Relaxed surfaces of Al2MnO4 (Imma)

Miller indices refer to the conventional cell with roughly a = 5.7 Å, b = 5.8 Å, c = 8.2 Å. A slab's termination, or an adsorbate's site, needn't be the most stable one. Unless it was free, the lattice is the bulk crystal's, which may come from another functional.

A (110) slab (24 Al, 12 Mn and 48 O atoms), relaxed in r2SCAN:
84
Lattice="8.1566 0 0 0 8.2631 0 0 0 26.5061" pbc="T T F"
O 2 0.363 7.656
Mn 0.231 4.151 7.866
O 6.513 4.723 7.936
O 6.822 8.039 8.006
Mn 3.981 8.183 7.991
O 2.264 3.922 8.09
Al 0.536 7.814 8.096
O 0.258 2.069 8.314
O 4.337 6.264 8.313
O 3.977 1.822 8.372
Al 2.158 2.14 8.374
O 0.52 6.143 8.413
Al 6.141 6.343 8.422
Al 3.259 5.02 9.074
Al 7.25 1.132 9.213
Mn 6.355 4.074 9.891
O 0.318 8.2 9.944
O 4.282 3.918 10.068
O 4.428 0.076 10.231
Al 4.286 2.005 10.16
O 0.29 4.173 10.241
Al 0.364 5.97 10.241
O 6.516 6.316 10.228
O 6.21 2.013 10.293
O 2.321 2.062 10.281
O 2.29 6.078 10.345
Mn 2.429 8.186 10.291
Al 1.279 3.151 11.276
Al 5.406 7.305 11.281
O 6.418 0.168 12.199
O 4.433 1.96 12.2
Al 6.391 2.069 12.249
O 6.468 3.949 12.213
Mn 4.4 4.114 12.153
O 2.31 4.246 12.24
O 0.397 6.095 12.161
Mn 0.32 8.222 12.161
O 0.225 2.077 12.307
Al 2.386 6.134 12.273
O 4.363 6.243 12.324
O 2.41 8.055 12.313
Al 7.462 5.031 13.209
Al 3.428 0.899 13.298
Al 0.347 2.003 14.234
O 6.526 2.112 14.182
O 0.323 3.924 14.193
O 2.507 6.208 14.199
O 0.423 0.115 14.266
O 2.336 1.963 14.345
Mn 2.412 4.091 14.346
O 4.471 4.299 14.307
O 6.456 6.091 14.306
Al 4.499 6.2 14.257
O 4.421 8.08 14.293
Mn 6.49 8.245 14.353
Al 5.483 3.173 15.225
Al 1.454 7.282 15.23
O 0.443 1.947 16.162
Mn 0.304 4.055 16.215
O 4.68 6.145 16.213
O 0.412 6.194 16.225
O 2.443 0.041 16.265
Al 2.369 1.838 16.265
O 4.374 2.184 16.278
O 6.461 4.207 16.275
Al 6.604 6.137 16.346
O 6.607 8.05 16.438
O 2.414 4.068 16.562
Mn 4.534 8.206 16.615
Al 3.64 5.263 17.293
Al 7.63 0.889 17.432
O 2.212 2.012 18.093
Al 4.749 2.211 18.084
O 6.912 5.953 18.134
Al 0.575 6.271 18.132
O 6.552 2.133 18.193
O 2.475 6.201 18.192
Al 2.197 3.682 18.41
O 0.469 8.054 18.416
O 4.067 3.908 18.5
Mn 6.909 4.052 18.515
Mn 2.502 0.02 18.64
O 4.376 0.591 18.57
O 0.733 4.494 18.85

A (101) slab (24 Al, 12 Mn and 48 O atoms), relaxed in r2SCAN:
84
Lattice="5.6575 0 0 0 10.1391 0 0 0 28.6453" pbc="T T F"
Mn 2.958 3.498 7.363
Mn 0.599 8.22 7.547
O 3.131 1.616 8.133
O 1.42 4.333 8.295
O 4.523 9.112 8.333
O 0.128 1.735 8.364
O 2.55 6.966 8.422
O 5.497 6.717 8.485
O 1.629 9.48 8.545
O 4.28 4.164 8.59
Al 1.661 1.027 8.771
Al 4.414 0.611 8.892
Al 0.126 3.399 8.918
Al 1.32 5.956 9.052
Al 4.02 7.542 9.214
Al 4 4.468 10.307
Al 1.547 9.197 10.305
O 1.532 0.838 10.528
O 4.123 6.168 10.59
O 4.334 0.694 10.677
O 5.581 3.608 10.706
O 3.102 8.517 10.732
O 1.34 5.816 10.848
O 2.671 3.6 10.925
O 0.084 8.561 10.943
Mn 0.066 1.753 11.818
Mn 2.864 1.791 11.811
Mn 5.586 6.79 11.945
Al 4.348 9.337 11.911
Al 1.375 4.286 11.992
Mn 2.803 6.843 11.988
O 2.929 0.009 13.095
O 5.594 0.044 13.146
O 1.372 2.755 13.073
O 4.262 7.815 13.124
O 4.241 2.495 13.231
O 0.045 5.077 13.2
O 2.716 5.104 13.224
O 1.412 7.553 13.305
Al 1.432 9.292 13.747
Al 4.202 4.191 13.801
Al 4.242 0.917 14.259
Al 1.413 5.969 14.388
Al 1.373 2.694 14.846
Al 4.261 7.733 14.901
O 4.241 9.472 15.342
O 2.874 1.809 15.447
O 5.544 1.782 15.424
O 1.412 4.391 15.417
O 2.765 6.842 15.502
O 1.433 9.21 15.524
O 4.201 4.131 15.574
O 0.101 6.877 15.553
Mn 5.632 0.043 16.659
Mn 2.757 0.096 16.702
Al 4.204 2.6 16.656
Al 1.519 7.688 16.736
Mn 0.035 5.095 16.837
Mn 2.895 5.133 16.83
O 5.5 3.286 17.722
O 2.913 8.464 17.705
O 4.168 1.069 17.799
O 2.753 3.278 17.941
O 0.273 8.507 17.916
O 1.505 6.192 17.971
O 1.294 0.718 18.058
O 4.361 6.048 18.12
Al 1.172 2.418 18.34
Al 4.376 7.828 18.342
Al 1.192 9.483 19.433
Al 4.149 0.93 19.595
Al 2.954 3.487 19.73
Al 1.585 6.275 19.755
Al 4.49 5.859 19.876
O 1.451 2.722 20.057
O 4.457 7.545 20.103
O 2.668 0.169 20.162
O 5.379 10.059 20.225
O 2.956 5.151 20.283
O 1.694 7.913 20.314
O 4.249 2.553 20.352
O 0.302 5.27 20.514
Mn 3.428 8.805 21.101
Mn 0.129 3.388 21.284
